Relaxed structures: Pnma Mg2SiO4(100) on I4/mmm Ca4As2O(001)

3 cells of Mg2SiO4(100) on 4 of Ca4As2O(001), with [001] along [010]; the film is strained by +1.7% and −4.4% in the plane and +1.2% along its normal. The learned potential PET-MAD placed the film on the substrate, for up to three pairs of terminations. DFT then relaxed up to 6 Å on each side of the interface, with the rest of the substrate held and the rest of the film rigid, and the same atoms of each slab alone.

The strained slab of Pnma Mg2SiO4(100) alone (48 Mg, 96 O and 24 Si atoms), relaxed in r2SCAN+rVV10:
168
Lattice="4.5304 0 0 0 18.1214 0 0 0 33.6" pbc="T T F"
Mg 1.466 2.274 7.226
Mg 1.466 8.315 7.226
Mg 1.466 14.355 7.226
O 0.672 0.604 7.395
O 0.672 3.944 7.395
O 0.672 6.645 7.395
O 0.672 9.984 7.395
O 0.672 12.685 7.395
O 0.672 16.025 7.395
Si 1.299 5.294 8.057
Si 1.299 11.335 8.057
Si 1.299 17.375 8.057
O 2.877 5.294 8.223
O 2.877 11.335 8.223
O 2.877 17.375 8.223
O 2.737 2.274 8.617
O 2.737 8.315 8.618
O 2.737 14.355 8.618
Mg 3.915 0.712 9.108
Mg 3.915 3.836 9.108
Mg 3.915 6.753 9.108
Mg 3.915 9.876 9.108
Mg 3.915 12.793 9.108
Mg 3.915 15.917 9.108
O 0.649 5.294 9.606
O 0.649 11.334 9.606
O 0.649 17.375 9.606
O 0.443 2.274 10.032
O 0.443 8.314 10.032
O 0.443 14.355 10.032
Si 2.035 2.274 10.134
Si 2.035 8.314 10.134
Si 2.035 14.355 10.134
O 2.704 0.964 10.82
O 2.704 3.584 10.821
O 2.704 7.004 10.82
O 2.704 9.624 10.821
O 2.704 13.045 10.82
O 2.704 15.665 10.821
Mg 1.71 5.294 11.364
Mg 1.71 11.334 11.364
Mg 1.71 17.375 11.364
Mg 4.01 2.273 11.973
Mg 4.01 8.313 11.973
Mg 4.01 14.354 11.973
O 0.436 0.554 12.562
O 0.434 3.99 12.565
O 0.436 6.594 12.562
O 0.434 10.031 12.565
O 0.436 12.635 12.562
O 0.434 16.071 12.565
O 2.69 5.294 13.295
Si 4.286 5.293 13.273
O 2.69 11.334 13.295
Si 4.286 11.334 13.273
O 2.69 17.375 13.295
Si 4.286 17.374 13.273
O 2.948 2.273 13.691
O 2.948 8.313 13.691
O 2.948 14.354 13.691
Mg 1.683 0.762 14.241
Mg 1.683 3.783 14.239
Mg 1.683 6.803 14.241
Mg 1.683 9.823 14.239
Mg 1.683 12.843 14.241
Mg 1.683 15.864 14.239
O 0.418 5.294 14.789
O 0.418 11.334 14.789
O 0.418 17.375 14.789
O 0.676 2.273 15.185
Si 3.61 2.273 15.206
O 0.676 8.314 15.185
Si 3.61 8.314 15.206
O 0.676 14.354 15.185
Si 3.61 14.354 15.206
O 2.93 0.972 15.915
O 2.93 3.574 15.917
O 2.93 7.012 15.915
O 2.93 9.615 15.917
O 2.93 13.053 15.915
O 2.93 15.655 15.917
Mg 3.9 5.293 16.519
Mg 3.9 11.334 16.519
Mg 3.9 17.374 16.519
Mg 1.635 2.273 17.081
Mg 1.635 8.313 17.081
Mg 1.635 14.354 17.081
O 0.664 0.555 17.683
O 0.666 3.991 17.684
O 0.664 6.595 17.683
O 0.666 10.031 17.684
O 0.664 12.636 17.683
O 0.666 16.072 17.684
Si 1.345 5.294 18.393
O 2.941 5.294 18.415
Si 1.345 11.334 18.393
O 2.941 11.334 18.415
Si 1.345 17.375 18.393
O 2.941 17.375 18.415
O 2.683 2.273 18.811
O 2.683 8.314 18.811
O 2.683 14.354 18.811
Mg 3.948 0.762 19.361
Mg 3.948 3.784 19.36
Mg 3.948 6.803 19.361
Mg 3.948 9.824 19.36
Mg 3.948 12.843 19.361
Mg 3.948 15.865 19.36
O 0.682 5.293 19.909
O 0.682 11.334 19.909
O 0.682 17.374 19.909
O 0.424 2.273 20.305
Si 2.021 2.273 20.326
O 0.424 8.314 20.305
Si 2.021 8.314 20.326
O 0.424 14.354 20.305
Si 2.021 14.354 20.326
O 2.7 0.971 21.035
O 2.7 3.575 21.038
O 2.7 7.011 21.035
O 2.7 9.615 21.038
O 2.7 13.052 21.035
O 2.7 15.655 21.038
Mg 1.744 5.294 21.632
Mg 1.744 11.334 21.632
Mg 1.744 17.375 21.632
Mg 3.974 2.274 22.236
Mg 3.974 8.314 22.236
Mg 3.974 14.355 22.236
O 0.436 0.561 22.771
O 0.435 3.985 22.774
O 0.436 6.601 22.771
O 0.435 10.025 22.774
O 0.436 12.642 22.771
O 0.435 16.066 22.774
Si 4.297 5.294 23.462
Si 4.297 11.334 23.462
Si 4.297 17.375 23.462
O 2.705 5.294 23.558
O 2.705 11.335 23.558
O 2.705 17.375 23.558
O 2.916 2.274 23.982
O 2.916 8.314 23.982
O 2.916 14.355 23.982
Mg 1.651 0.813 24.484
Mg 1.651 3.736 24.485
Mg 1.651 6.853 24.484
Mg 1.651 9.776 24.485
Mg 1.651 12.894 24.484
Mg 1.651 15.817 24.485
O 0.467 5.295 24.976
O 0.467 11.335 24.976
O 0.467 17.375 24.976
O 0.614 2.273 25.365
O 0.614 8.314 25.365
O 0.614 14.354 25.365
Si 3.566 2.275 25.531
Si 3.566 8.315 25.531
Si 3.566 14.356 25.531
O 2.942 0.923 26.19
O 2.943 3.628 26.188
O 2.942 6.963 26.19
O 2.943 9.669 26.188
O 2.942 13.004 26.19
O 2.943 15.709 26.188
Mg 3.742 5.296 26.39
Mg 3.742 11.337 26.39
Mg 3.742 17.377 26.39
